Relaxed structures from a DFT study of these cases:
- an O vacancy with added S near the interface of amorphous HfO2 on amorphous InGaZn4O7
- an O vacancy near the interface of amorphous HfO2 on amorphous InGaZn4O7

They can include metastable forms and reference structures, such as a clean host or a free molecule. Learned potentials proposed many of the starting structures, and made any amorphous part.

A periodic cell (Ga11Hf40In11O156SZn44, charge +3, net moment 1 μB), relaxed in HSE06:
263
Lattice="11 0 0 0 11 0 0 0 26.5684" pbc="T T T"
O 4.41 8.583 0.103
O 0.004 7.143 0.537
O 2.967 6.469 0.605
O 9.729 9.491 0.832
In 1.421 2.547 0.858
O 6.794 8.919 0.892
Zn 7.38 7.055 1.084
O 1.932 10.016 1.085
Zn 0.076 10.833 1.123
O 6.179 5.522 1.274
Zn 5.918 1.779 1.385
Zn 2.902 8.35 1.396
O 1.272 4.498 1.461
O 5.213 10.945 1.505
In 7.976 10.476 1.559
Zn 4.424 5.986 1.931
Zn 3.361 0.101 2.097
O 10.855 1.57 2.067
O 7.826 1.411 2.231
Zn 10.175 7.879 2.169
O 2.599 1.853 2.457
O 5.359 3.222 2.51
Zn 5.562 9.112 2.481
O 8.882 4.102 2.675
Zn 6.896 4.346 2.683
Ga 9.277 2.345 2.792
O 8.441 7.227 2.772
O 4.224 7.803 2.85
Zn 1.466 5.163 3.223
O 3.455 5.414 3.573
O 7.037 9.936 3.561
In 3.738 3.197 3.72
O 0.106 6.504 3.659
Zn 0.983 1.862 3.753
O 10.274 9.185 3.892
O 3.93 10.588 3.97
In 9.054 5.677 4.109
Zn 5.742 0.189 4.389
Zn 8.235 8.68 4.414
O 9.944 1.888 4.525
O 1.737 3.53 4.453
Ga 3.562 7.065 4.534
O 2.161 8.397 4.521
O 7.09 4.875 4.592
Zn 10.137 10.95 4.734
Ga 0.391 7.949 4.774
O 5.024 2.077 5.025
O 1.261 0.336 5.131
Ga 2.708 10.057 5.172
Zn 6.383 3.364 5.506
O 8.289 7.194 5.661
O 4.937 7.296 5.8
O 10.043 4.954 5.873
Zn 1.061 4.671 5.954
Zn 6.604 6.153 6.048
Zn 9.553 3.064 6.118
O 8.867 10.41 6.085
O 2.338 6.141 6.176
O 5.961 10.823 6.381
O 0.071 7.956 6.581
Ga 1.18 1.349 6.705
O 7.755 2.421 6.733
Zn 4.683 1.329 6.773
Ga 7.647 0.506 6.915
O 5.406 4.535 6.877
Zn 5.265 8.969 6.871
O 3.217 9.517 6.899
O 0.468 3 7.01
Zn 4.035 5.833 7.117
In 9.454 6.558 7.33
O 2.861 1.149 7.449
Zn 10.121 9.571 7.353
Zn 1.933 7.717 7.535
O 0.127 0.251 7.746
O 7.619 5.586 8.047
O 5.245 2.071 8.521
In 6.569 3.732 8.478
O 6.221 8.352 8.473
Ga 2.635 10.463 8.539
O 7.691 0.259 8.711
O 3.502 6.935 8.672
O 9.358 8.382 8.738
O 10.637 5.569 8.771
Zn 0.425 3.801 8.852
O 1.475 9.062 8.965
Zn 3.35 2.315 9.143
Ga 0.173 0.879 9.486
Zn 5.756 0.55 9.635
O 2.284 3.903 9.578
In 6.726 6.543 9.682
Zn 4.553 8.425 9.72
O 4.156 10.342 9.661
O 10.323 2.454 9.834
In 7.715 9.393 9.831
O 1.969 0.817 9.864
O 5.333 4.963 10.065
Zn 8.364 1.427 10.347
In 3.32 5.681 10.309
In 10.858 8.882 10.294
O 7.358 3.155 10.479
Ga 10.178 5.917 10.486
O 10.091 10.83 10.463
O 8.374 6.097 10.958
O 6.264 8.142 11.001
O 7.021 0.076 11.06
O 4.047 2.103 11.12
O 0.464 7.089 11.169
Zn 5.57 3.338 11.389
Zn 2.4 3.179 11.511
O 3.772 7.5 11.456
O 8.988 8.815 11.48
In 3.19 0.209 11.643
O 10.432 4.54 11.718
Zn 10.559 2.592 11.832
Zn 8.379 4.302 11.8
O 2.454 5.027 12.137
O 1.576 9.93 12.107
Zn 2.1 8.076 12.18
Zn 9.372 10.538 12.338
O 9.134 1.494 12.589
O 1.223 2.198 12.64
Zn 8.254 7.454 12.616
Ga 5.165 8.165 12.577
O 4.69 10.051 12.625
Zn 0.631 5.731 12.836
Zn 6.48 10.838 12.881
O 5.104 3.949 13.205
O 6.481 6.975 13.456
O 6.508 1.638 13.673
O 8.106 4.072 13.72
Zn 3.477 5.009 13.736
O 9.626 6.493 13.822
O 1.603 7.248 13.836
O 3.269 1.059 13.859
Zn 0.961 10.344 13.885
Zn 6.418 5.072 13.96
O 7.289 9.457 14.019
O 10.094 9.691 13.965
Ga 8.246 2.219 14.065
O 4.476 8.27 14.45
Zn 10.806 7.896 14.491
Hf 1.575 2.197 14.628
Hf 4.846 2.231 14.628
Zn 3.987 10.288 14.584
O 10.562 3.002 14.751
O 3.153 3.382 14.873
S 0.028 4.491 14.962
O 2.224 9.606 15.241
O 0.782 0.613 15.404
O 3.369 5.755 15.498
Hf 6.309 7.905 15.454
Hf 8.659 9.925 15.479
O 8.534 1.065 15.575
Hf 8.845 5.739 15.61
Hf 2.661 7.637 15.716
O 6.77 5.832 15.839
O 8.461 7.773 15.789
O 4.95 0.603 15.921
O 5.243 3.464 16.192
O 0.674 7.301 16.212
O 8.256 3.801 16.379
O 10.289 9.517 16.589
O 6.823 9.627 16.556
O 1.6 3.187 16.697
O 4.865 7.537 16.834
Hf 3.289 4.329 16.925
Hf 1.218 10.366 17.028
Hf 8.894 2.086 17.395
Hf 6.547 4.488 17.489
O 9.66 5.927 17.486
Hf 5.908 0.08 17.571
O 2.508 8.757 17.563
Hf 10.455 7.768 17.763
O 2.209 0.79 17.91
O 10.48 0.836 17.976
O 2.865 6.064 18.149
O 7.807 0.53 18.328
Hf 1.001 2.258 18.446
O 10.202 3.328 18.376
O 4.785 4.263 18.452
Hf 4.003 7.821 18.545
O 7.57 3.124 18.66
O 8.755 8.613 18.732
O 4.86 9.844 18.694
O 7.389 5.822 18.797
O 0.269 9.489 18.807
O 2.354 3.719 19.104
O 5.266 1.5 19.162
Hf 9.107 4.825 19.315
O 0.546 7.06 19.403
Hf 9.506 10.486 19.471
O 5.605 7.498 19.834
Hf 1.853 5.577 20.009
Hf 4.182 3.186 20.076
Hf 7.659 7.712 20.172
O 2.499 10.329 20.314
O 2.95 7.499 20.445
Hf 4.436 10.916 20.392
O 9.115 1.241 20.521
O 0.87 1.911 20.473
Hf 7.225 2.01 20.518
Hf 1.187 8.776 20.51
O 10.941 4.662 20.588
O 9.008 6.395 20.752
O 8.57 3.711 20.933
O 5.881 3.482 21.049
O 3.51 4.877 21.121
O 8.516 9.491 21.075
O 10.926 10.374 21.051
O 6.336 0.288 21.166
O 3.504 1.545 21.213
Hf 10.291 2.673 21.471
Hf 4.774 7.442 21.716
Hf 1.712 0.564 21.861
O 4.691 9.495 21.855
O 10.854 7.917 22.077
O 6.787 8.057 22.112
O 1.405 5.944 22.236
Hf 10.224 5.832 22.333
O 1.773 9.467 22.525
O 5.803 5.917 22.594
O 7.458 2.251 22.658
O 10.922 1.172 22.828
Hf 9.885 9.803 22.786
Hf 6.532 10.064 22.771
Hf 6.62 4.096 22.92
O 1.877 3.164 23.013
O 10.394 3.884 23.117
Hf 2.997 4.699 23.112
O 8.342 5.514 23.335
O 3.53 7.165 23.293
Hf 1.484 7.71 23.469
O 8.3 10.861 23.465
O 4.684 3.535 23.616
O 8.819 8.329 23.825
O 2.296 0.75 23.877
O 5.718 0.463 24.146
Hf 7.167 7.07 24.078
Hf 0.588 2.371 24.469
O 10.958 6.665 24.504
O 5.98 8.794 24.463
Hf 7.732 1.485 24.62
O 0.011 9.535 24.564
Hf 4.072 1.9 24.797
Zn 9.253 4.105 24.837
O 9.558 2.034 24.948
O 7.317 3.613 24.882
O 2.488 5.622 24.859
O 5.65 6.084 25.201
O 2.257 8.409 25.207
Hf 3.954 7.12 25.416
Hf 1.944 10.405 25.421
O 2.46 2.79 25.624
Hf 9.888 8.09 25.622
O 0.059 4.018 25.717
O 3.777 0.103 25.84
O 8.246 6.964 25.882
O 0.74 0.904 26.108
Hf 5.599 10.126 26.057
O 7.323 0.293 26.24
O 5.293 2.532 26.222
Zn 5.999 4.385 26.2
Hf 1.102 5.635 26.372

A periodic cell (Ga11Hf40In11O156SZn44, charge +3, net moment 1 μB), relaxed in HSE06:
263
Lattice="11 0 0 0 11 0 0 0 26.5684" pbc="T T T"
O 4.416 8.6 0.106
O 0.011 7.154 0.54
O 2.976 6.481 0.607
O 9.732 9.502 0.832
In 1.425 2.558 0.858
O 6.803 8.927 0.883
Zn 7.385 7.061 1.083
O 1.934 10.026 1.081
Zn 0.079 10.844 1.117
O 6.183 5.53 1.275
Zn 5.919 1.788 1.387
Zn 2.904 8.36 1.394
O 1.286 4.508 1.463
O 5.218 10.953 1.51
In 7.979 10.482 1.562
Zn 4.423 5.981 1.93
Zn 3.362 0.105 2.093
O 10.854 1.58 2.062
O 7.821 1.414 2.238
Zn 10.172 7.883 2.17
O 2.597 1.855 2.455
O 5.349 3.234 2.504
Zn 5.568 9.107 2.467
O 8.878 4.102 2.674
Zn 6.892 4.348 2.682
Ga 9.276 2.347 2.791
O 8.439 7.228 2.773
O 4.23 7.803 2.845
Zn 1.463 5.158 3.232
O 3.452 5.415 3.578
O 7.036 9.931 3.556
Zn 0.981 1.857 3.748
In 3.733 3.196 3.721
O 0.099 6.489 3.662
O 10.279 9.172 3.888
O 3.918 10.581 3.963
In 9.047 5.675 4.109
Zn 5.732 0.178 4.374
Zn 8.232 8.682 4.429
O 9.942 1.875 4.52
O 1.734 3.524 4.456
Ga 3.573 7.067 4.522
O 2.16 8.378 4.521
O 7.084 4.865 4.594
Zn 10.139 10.937 4.725
Ga 0.388 7.932 4.774
O 5.02 2.063 5.014
O 1.254 0.321 5.117
Ga 2.7 10.043 5.166
Zn 6.379 3.349 5.499
O 8.276 7.183 5.663
O 4.927 7.279 5.805
O 10.028 4.936 5.872
Zn 1.046 4.653 5.962
Zn 9.539 3.046 6.112
Zn 6.593 6.138 6.052
O 8.851 10.38 6.057
O 2.314 6.12 6.203
O 5.945 10.802 6.367
O 0.055 7.934 6.576
Ga 1.168 1.329 6.695
O 7.744 2.394 6.717
Zn 4.669 1.312 6.758
Ga 7.633 0.482 6.888
O 5.388 4.514 6.871
Zn 5.256 8.952 6.872
O 3.211 9.498 6.891
O 0.452 2.975 7.006
Zn 4.019 5.815 7.12
In 9.439 6.532 7.329
Zn 10.099 9.543 7.336
O 2.849 1.129 7.433
Zn 1.915 7.681 7.541
O 0.108 0.221 7.72
O 7.601 5.563 8.049
O 5.227 2.042 8.512
In 6.539 3.712 8.476
O 6.212 8.326 8.47
Ga 2.628 10.435 8.523
O 7.678 0.223 8.683
O 3.497 6.907 8.69
O 9.344 8.355 8.729
Zn 0.406 3.77 8.846
O 10.625 5.542 8.766
O 1.464 9.035 8.957
Zn 3.332 2.292 9.136
Ga 0.157 0.832 9.463
Zn 5.747 0.518 9.615
O 2.258 3.872 9.58
In 6.71 6.515 9.688
Zn 4.539 8.396 9.728
O 4.145 10.316 9.653
O 1.952 0.784 9.835
O 10.296 2.405 9.812
In 7.705 9.356 9.819
O 5.323 4.931 10.068
Zn 8.364 1.39 10.272
In 3.305 5.649 10.325
In 10.845 8.845 10.282
O 10.063 10.788 10.436
O 7.335 3.101 10.454
Ga 10.178 5.881 10.486
O 7.026 0.044 11.035
O 8.366 6.061 10.96
O 6.238 8.121 10.999
O 4.02 2.082 11.113
O 0.447 7.062 11.174
Zn 5.553 3.303 11.4
Zn 2.363 3.155 11.513
O 3.758 7.467 11.48
O 8.975 8.769 11.481
In 3.16 0.191 11.619
Zn 8.372 4.236 11.749
O 10.415 4.484 11.687
Zn 10.569 2.546 11.804
O 2.445 4.991 12.144
O 1.556 9.912 12.093
Zn 2.071 8.054 12.169
Zn 9.346 10.497 12.318
O 9.169 1.446 12.611
O 1.225 2.039 12.596
Zn 8.278 7.386 12.617
Ga 5.151 8.142 12.588
O 4.65 10.027 12.619
Zn 6.452 10.78 12.838
Zn 0.56 5.696 12.903
O 5.122 3.956 13.21
O 6.49 6.977 13.463
O 6.459 1.584 13.601
O 8.075 3.977 13.66
Zn 3.483 5.02 13.735
O 9.68 6.432 13.845
O 1.594 7.248 13.836
O 3.302 1.101 13.879
Zn 0.928 10.412 13.854
Ga 8.173 2.138 14.004
Zn 6.452 5.067 13.969
O 7.284 9.477 14.032
O 10.089 9.699 13.964
O 0.663 4.141 14.274
Zn 10.796 7.914 14.47
O 4.487 8.286 14.489
Hf 1.66 2.234 14.58
Zn 3.988 10.301 14.584
Hf 4.886 2.247 14.654
O 3.221 3.401 14.917
S 10.448 3.833 15.222
O 2.197 9.651 15.196
O 0.754 0.703 15.379
O 3.38 5.792 15.495
Hf 6.335 7.922 15.463
Hf 8.663 9.958 15.483
O 8.508 1.105 15.581
Hf 8.892 5.797 15.661
Hf 2.623 7.659 15.67
O 6.834 5.851 15.825
O 8.502 7.822 15.787
O 4.966 0.612 15.929
O 5.313 3.489 16.198
O 0.653 7.365 16.206
O 8.277 3.835 16.413
O 6.844 9.648 16.571
O 10.284 9.583 16.61
O 1.633 3.229 16.711
Hf 3.303 4.37 16.933
O 4.977 7.494 16.89
Hf 1.223 10.405 16.988
Hf 8.893 2.1 17.429
Hf 6.562 4.532 17.506
O 9.706 5.96 17.521
O 2.556 8.79 17.499
Hf 5.919 0.098 17.583
Hf 10.476 7.819 17.782
O 2.213 0.812 17.89
O 10.486 0.87 17.984
O 2.865 6.091 18.154
O 7.813 0.553 18.349
Hf 1.02 2.29 18.437
O 10.207 3.347 18.405
O 4.798 4.291 18.457
Hf 4.022 7.839 18.527
O 7.573 3.16 18.679
O 8.781 8.644 18.745
O 4.868 9.864 18.7
O 7.417 5.869 18.804
O 0.312 9.526 18.802
O 2.367 3.745 19.123
O 5.273 1.522 19.167
Hf 9.123 4.855 19.338
O 0.564 7.097 19.416
Hf 9.533 10.515 19.478
O 5.617 7.523 19.841
Hf 1.867 5.607 20.017
Hf 4.194 3.211 20.083
Hf 7.669 7.737 20.178
O 2.513 10.362 20.318
O 2.967 7.528 20.442
Hf 4.449 10.938 20.4
O 9.13 1.271 20.523
O 0.888 1.933 20.47
Hf 7.237 2.033 20.533
Hf 1.208 8.804 20.519
O 10.954 4.694 20.596
O 9.017 6.424 20.773
O 8.582 3.737 20.951
O 5.894 3.509 21.055
O 3.529 4.909 21.126
O 8.527 9.52 21.084
O 10.939 10.396 21.055
O 6.349 0.309 21.172
O 3.522 1.57 21.223
Hf 10.312 2.701 21.47
Hf 4.784 7.463 21.716
Hf 1.727 0.594 21.863
O 4.704 9.516 21.861
O 10.869 7.943 22.083
O 6.799 8.078 22.116
O 1.419 5.969 22.241
Hf 10.236 5.859 22.351
O 1.792 9.491 22.532
O 5.816 5.94 22.601
O 7.46 2.268 22.666
O 10.934 1.198 22.827
Hf 9.893 9.823 22.789
Hf 6.545 10.082 22.774
Hf 6.631 4.118 22.927
O 1.89 3.184 23.01
O 10.41 3.905 23.123
Hf 3.009 4.721 23.115
O 8.353 5.53 23.347
O 3.542 7.184 23.298
Hf 1.497 7.733 23.473
O 8.311 10.881 23.474
O 4.695 3.557 23.622
O 8.828 8.348 23.827
O 2.305 0.774 23.88
O 5.726 0.478 24.15
Hf 7.175 7.088 24.08
Hf 0.598 2.393 24.469
O 10.965 6.681 24.5
O 5.988 8.811 24.466
Hf 7.738 1.504 24.628
O 0.022 9.552 24.566
Hf 4.08 1.917 24.797
Zn 9.262 4.123 24.841
O 9.567 2.053 24.949
O 7.326 3.63 24.888
O 2.496 5.64 24.862
O 5.66 6.101 25.206
O 2.265 8.425 25.214
Hf 3.963 7.137 25.419
Hf 1.952 10.422 25.418
O 2.468 2.809 25.626
Hf 9.896 8.105 25.624
O 0.068 4.034 25.722
O 3.783 0.12 25.842
O 8.257 6.978 25.883
O 0.747 0.919 26.107
Hf 5.605 10.143 26.056
O 7.33 0.308 26.245
O 5.304 2.542 26.221
Zn 6.005 4.397 26.202
Hf 1.112 5.648 26.377

A periodic cell (Ga11Hf40In11O156SZn44, charge +2), relaxed in HSE06:
263
Lattice="11 0 0 0 11 0 0 0 26.5684" pbc="T T T"
O 4.416 8.575 0.102
O 0.003 7.137 0.545
O 2.962 6.468 0.616
O 9.727 9.488 0.835
In 1.413 2.546 0.851
O 6.8 8.914 0.887
Zn 7.376 7.047 1.082
O 1.933 10.013 1.087
Zn 0.076 10.829 1.12
O 6.175 5.515 1.278
Zn 5.913 1.77 1.379
Zn 2.903 8.35 1.394
O 1.272 4.495 1.467
O 5.207 10.938 1.501
In 7.974 10.475 1.559
Zn 4.423 5.988 1.937
Zn 3.358 0.102 2.095
O 10.85 1.57 2.064
O 7.824 1.409 2.236
Zn 10.172 7.88 2.168
O 2.592 1.855 2.454
O 5.356 3.214 2.508
Zn 5.559 9.112 2.468
O 8.876 4.104 2.676
Zn 6.888 4.341 2.687
Ga 9.274 2.348 2.792
O 8.438 7.228 2.769
O 4.223 7.805 2.855
Zn 1.464 5.168 3.226
O 3.454 5.417 3.579
O 7.029 9.938 3.557
In 3.733 3.197 3.719
O 0.106 6.513 3.658
Zn 0.979 1.868 3.75
O 10.269 9.197 3.891
O 3.922 10.601 3.973
In 9.046 5.684 4.108
Zn 5.737 0.189 4.391
Zn 8.23 8.691 4.413
O 9.944 1.899 4.525
O 1.734 3.535 4.456
Ga 3.558 7.069 4.543
O 2.16 8.408 4.523
O 7.081 4.883 4.593
Zn 10.132 10.961 4.738
Ga 0.388 7.961 4.77
O 5.019 2.081 5.024
O 1.254 0.345 5.131
Ga 2.702 10.069 5.179
Zn 6.374 3.373 5.507
O 8.285 7.204 5.65
O 4.933 7.305 5.809
O 10.038 4.965 5.867
Zn 1.057 4.681 5.96
Zn 9.552 3.074 6.124
Zn 6.6 6.16 6.06
O 8.851 10.427 6.079
O 2.336 6.155 6.174
O 5.955 10.832 6.382
O 0.067 7.974 6.574
Ga 1.172 1.365 6.706
O 7.749 2.434 6.729
Zn 4.678 1.336 6.774
Ga 7.636 0.52 6.928
O 5.383 4.537 6.872
Zn 5.248 8.982 6.884
O 3.213 9.529 6.904
O 0.466 3.019 7.015
Zn 4.029 5.849 7.132
In 9.444 6.578 7.325
Zn 10.112 9.593 7.344
O 2.854 1.156 7.441
Zn 1.926 7.738 7.537
O 0.104 0.277 7.737
O 7.59 5.614 8.015
O 5.231 2.088 8.514
In 6.558 3.75 8.473
O 6.2 8.372 8.486
Ga 2.632 10.481 8.558
O 7.674 0.286 8.724
O 3.491 6.957 8.681
O 9.326 8.402 8.709
O 10.627 5.596 8.758
Zn 0.409 3.825 8.875
O 1.456 9.086 8.951
Zn 3.332 2.327 9.139
Ga 0.17 0.903 9.481
O 2.28 3.919 9.577
Zn 5.717 0.603 9.684
In 6.714 6.566 9.676
O 4.145 10.356 9.682
O 10.32 2.471 9.835
Zn 4.543 8.447 9.76
In 7.675 9.428 9.827
O 1.967 0.837 9.857
O 5.321 4.986 10.049
In 3.309 5.7 10.315
In 10.818 8.902 10.257
Zn 8.358 1.449 10.385
O 10.086 10.85 10.445
O 7.349 3.181 10.456
Ga 10.162 5.96 10.478
O 8.355 6.125 10.928
O 6.246 8.153 11.024
O 6.985 0.104 11.081
O 4.067 2.102 11.104
O 0.449 7.127 11.137
Zn 5.574 3.362 11.371
O 8.956 8.853 11.443
Zn 2.416 3.186 11.519
O 3.747 7.526 11.486
O 10.423 4.542 11.644
In 3.175 0.246 11.704
Zn 8.389 4.332 11.778
Zn 10.588 2.6 11.859
O 2.465 5.036 12.13
Zn 2.025 8.088 12.118
O 1.566 9.961 12.102
Zn 9.363 10.557 12.321
O 9.116 1.51 12.539
O 1.264 2.158 12.627
Zn 8.138 7.558 12.613
Ga 5.128 8.187 12.624
O 4.692 10.05 12.681
Zn 0.595 5.607 12.88
Zn 6.491 10.856 12.924
O 5.119 3.948 13.179
O 6.366 6.983 13.474
O 6.565 1.648 13.742
O 8.132 4.098 13.689
Zn 3.501 5.025 13.727
O 9.452 6.601 13.754
O 1.534 7.25 13.775
O 3.291 1.08 13.87
Zn 6.442 5.065 13.932
Zn 0.946 10.437 13.869
O 7.346 9.41 13.978
O 10.101 9.75 13.953
Ga 8.346 2.263 14.086
Zn 10.72 7.91 14.367
Hf 4.861 2.25 14.621
O 10.509 2.938 14.634
O 4.474 8.321 14.624
Zn 3.98 10.315 14.649
Hf 1.527 2.278 14.678
O 3.168 3.426 14.845
S 0.118 4.475 14.877
O 2.174 9.621 15.178
O 0.817 0.648 15.456
Hf 8.937 5.707 15.546
O 3.393 5.814 15.492
Hf 6.354 7.86 15.507
Hf 8.663 9.945 15.473
O 8.574 1.058 15.585
Hf 2.532 7.634 15.586
O 6.885 5.8 15.762
O 8.531 7.774 15.903
O 4.937 0.655 15.964
O 0.574 7.358 16.146
O 5.266 3.536 16.154
O 8.282 3.784 16.356
O 6.826 9.657 16.52
O 10.261 9.584 16.617
O 1.774 3.056 16.769
Hf 3.337 4.335 16.898
O 5.206 7.308 17.041
Hf 1.234 10.324 17.006
Hf 8.914 2.095 17.393
O 2.61 8.697 17.432
Hf 6.579 4.543 17.465
O 9.675 5.886 17.488
Hf 5.912 0.079 17.581
Hf 10.362 7.773 17.715
O 2.198 0.68 17.996
O 10.473 0.826 18.028
O 2.875 6.018 18.167
O 7.801 0.554 18.352
O 10.244 3.314 18.374
O 4.814 4.228 18.44
Hf 1.035 2.208 18.468
Hf 4.042 7.747 18.506
O 7.587 3.151 18.64
O 4.872 9.816 18.686
O 7.418 5.837 18.82
O 8.734 8.63 18.763
O 0.292 9.434 18.779
O 5.268 1.486 19.163
O 2.346 3.69 19.18
Hf 9.147 4.822 19.306
O 0.527 7.022 19.377
Hf 9.521 10.486 19.46
O 5.602 7.47 19.869
Hf 1.854 5.562 20.006
Hf 4.187 3.177 20.072
Hf 7.649 7.68 20.181
O 2.504 10.28 20.336
O 2.949 7.482 20.43
Hf 4.435 10.886 20.385
O 9.113 1.214 20.542
O 0.864 1.879 20.498
Hf 7.231 2.001 20.485
Hf 1.178 8.729 20.495
O 10.939 4.639 20.611
O 9.016 6.381 20.765
O 8.575 3.69 20.92
O 10.924 10.338 21.03
O 5.892 3.462 21.051
O 3.537 4.886 21.13
O 8.489 9.492 21.116
O 6.332 0.286 21.163
O 3.502 1.518 21.203
Hf 10.282 2.648 21.48
Hf 4.766 7.421 21.723
Hf 1.717 0.533 21.854
O 4.709 9.475 21.857
O 10.851 7.892 22.08
O 6.789 8.02 22.121
O 1.409 5.932 22.247
Hf 10.229 5.809 22.332
O 1.754 9.449 22.54
O 5.795 5.897 22.621
O 7.479 2.235 22.655
Hf 6.575 10.038 22.737
O 10.923 1.135 22.836
Hf 9.891 9.788 22.779
Hf 6.634 4.075 22.91
O 1.889 3.161 23.023
O 10.397 3.856 23.13
Hf 3.014 4.693 23.113
O 8.346 5.494 23.336
O 3.521 7.154 23.307
Hf 1.478 7.696 23.476
O 8.317 10.845 23.488
O 4.695 3.514 23.613
O 8.822 8.312 23.829
O 2.298 0.738 23.872
O 5.734 0.448 24.141
Hf 7.166 7.05 24.08
Hf 0.595 2.355 24.463
O 10.962 6.646 24.521
O 5.997 8.784 24.458
Hf 7.733 1.471 24.614
O 0.011 9.516 24.573
Hf 4.077 1.881 24.785
Zn 9.257 4.083 24.844
O 7.316 3.601 24.883
O 2.499 5.597 24.874
O 9.561 2.023 24.957
O 5.649 6.08 25.22
O 2.252 8.393 25.219
Hf 3.95 7.108 25.424
Hf 1.943 10.392 25.413
O 2.465 2.764 25.625
Hf 9.886 8.078 25.624
O 0.069 3.999 25.73
O 3.781 0.081 25.826
O 8.248 6.944 25.887
Hf 5.607 10.115 26.037
O 0.741 0.889 26.106
O 7.319 0.294 26.249
O 5.287 2.522 26.22
Zn 5.994 4.372 26.197
Hf 1.101 5.63 26.373
